Relaxed structures from a DFT study of gaseous CH2F2; name: difluoromethane

They can include metastable forms and fragments. An ion may have rearranged or come apart. Learned potentials proposed many of the starting structures.

The neutral form of CH2F2 (1 C, 2 F and 2 H atoms, singlet), relaxed in ωB97X-D3(BJ):
5
pbc="F F F"
C 0.067 0.037 -0.015
H 0.97 -0.477 -0.356
H 0.195 1.117 0.09
F -0.301 -0.478 1.188
F -0.931 -0.198 -0.908

The cation of CH2F2 (1 C, 2 F and 2 H atoms, charge +1, doublet), relaxed in ωB97X-D3(BJ):
5
pbc="F F F"
C -0.061 -0.024 0.022
H 1.009 -0.467 -0.166
H 0.356 1.013 -0.336
F -0.373 -0.02 1.26
F -0.931 -0.501 -0.78
